Relaxed surfaces of ScVTi2C3N (Amm2)

Miller indices refer to the conventional cell with roughly a = 3.0 Å, b = 6.1 Å, c = 8.7 Å. A slab's termination, or an adsorbate's site, needn't be the most stable one. Unless it was free, the lattice is the bulk crystal's, which may come from another functional.

A (120) slab (12 C, 4 N, 4 Sc, 8 Ti and 4 V atoms), relaxed in RPBE:
32
Lattice="6.1679 0 0 -0.0053 6.1679 0 0 0 21.5928" pbc="T T F"
Sc 1.531 1.525 7.439
C 6.072 6.068 7.411
C 3.132 3.138 7.523
C 6.076 3.15 7.533
Ti 4.584 1.529 7.63
N 3.088 6.121 7.563
Ti 1.535 4.625 7.672
V 4.63 4.59 7.723
C 4.579 4.573 9.629
Sc 0.014 0.022 9.727
Ti 3.064 0.039 9.716
C 1.597 1.604 9.743
C 4.563 1.597 9.697
V 3.064 3.033 9.73
Ti 0.004 3.072 9.728
N 1.563 4.6 9.688
C 3.033 3.042 11.849
C 3.043 0.075 11.895
V 1.606 1.573 11.863
Ti 4.599 1.576 11.876
N 0.037 3.072 11.905
Ti 1.564 4.633 11.865
Sc 4.614 4.626 11.866
C 0.066 0.057 11.964
V 0.049 0.005 13.87
Ti 0.012 3.101 13.921
Ti 3.11 0.054 13.962
N 4.685 1.547 14.03
C 1.5 1.505 14.07
C 1.485 4.729 14.06
Sc 3.112 3.107 14.154
C 4.736 4.73 14.182

A (120) slab with CO added as an adsorbate (13 C, 4 N, 1 O, 4 Sc, 8 Ti and 4 V atoms), relaxed in RPBE with the first 16 atoms held:
34
Lattice="6.1679 0 0 -0.0053 6.1679 0 0 0 21.5928" pbc="T T F"
Sc 1.531 1.525 6.189
C 6.072 6.068 6.161
C 3.132 3.138 6.273
C 6.076 3.15 6.283
N 3.088 6.121 6.313
Ti 4.584 1.529 6.38
Ti 1.535 4.625 6.422
V 4.63 4.59 6.473
C 4.563 1.597 8.447
N 1.563 4.6 8.438
C 4.579 4.573 8.379
Sc 0.014 0.022 8.477
Ti 3.064 0.039 8.466
C 1.597 1.604 8.493
V 3.064 3.033 8.48
Ti 0.004 3.072 8.478
C 3.051 0.06 10.64
V 1.604 1.58 10.581
Ti 4.584 1.574 10.613
N 0.03 3.078 10.648
C 3.048 3.056 10.612
Ti 1.573 4.63 10.603
Sc 4.614 4.627 10.616
C 0.062 0.062 10.708
V 0.124 0.11 12.583
Ti 0.064 3.002 12.634
Ti 3.005 0.086 12.683
C 1.495 1.511 12.835
N 4.719 1.542 12.789
C 1.476 4.743 12.804
Sc 3.067 3.07 12.873
C 4.713 4.727 13.206
C 4.746 4.785 14.525
O 4.764 4.833 15.713
